Relaxed structures: InP/AlAs on In0.125Ga0.875As(110)

Each layer is strained to the substrate's lattice, and an alloy is one quasirandom cell.

Bulk InP, strained in its (110) plane (InP), relaxed in r2SCAN+rVV10:
{"group": "Imm2", "cell": {"a": 4.034, "b": 4.263, "c": 5.705}, "sites": [["In", "2a", 0, 0, 0.0054], ["P", "2b", 0, 0.5, 0.2446]]}

Bulk AlAs, strained in its (110) plane (AlAs), relaxed in r2SCAN+rVV10:
{"group": "Imm2", "cell": {"a": 3.99, "b": 4.034, "c": 5.705}, "sites": [["Al", "2a", 0, 0, 0.2508], ["As", "2b", 0, 0.5, 0.4992]]}

A superlattice of the two layers (8 Al, 8 As, 8 In and 8 P atoms), relaxed in r2SCAN:
32
Lattice="4.034 0 0 0 5.705 0 0 0 33.0122" pbc="T T T"
P 2.017 4.161 1.009
In 0 5.671 1.058
P 0 1.315 3.198
In 2.017 2.808 3.165
P 2.017 4.167 5.308
In 0 5.658 5.332
In 2.017 2.807 7.448
P 0 1.317 7.466
P 2.017 4.169 9.585
In 0 5.659 9.603
P 0 1.315 11.743
In 2.017 2.806 11.719
P 2.017 4.167 13.852
In 0 5.66 13.886
P 0 1.308 16.041
In 2.017 2.818 15.993
Al 0 0.061 18.033
As 2.017 4.381 18.1
As 0 1.509 20.026
Al 2.017 2.921 20.062
Al 0 0.073 22.027
As 2.017 4.361 22.05
As 0 1.507 24.024
Al 2.017 2.925 24.042
Al 0 0.072 26.02
As 2.017 4.36 26.038
As 0 1.509 28.013
Al 2.017 2.925 28.036
Al 0 0.068 30.001
As 2.017 4.362 30.037
As 0 1.528 31.962
Al 2.017 2.913 32.029
